Relaxed crystal structures

MgMo2O4 (F-43m), relaxed in HSE06:
{"group": "F-43m", "cell": {"a": 8.507}, "sites": [["Mg", "4a", 0, 0, 0], ["Mg", "4c", 0.25, 0.25, 0.25], ["Mo", "16e", 0.6089, 0.6089, 0.6089], ["O", "16e", 0.3722, 0.3722, 0.3722], ["O", "16e", 0.8643, 0.8643, 0.8643]]}
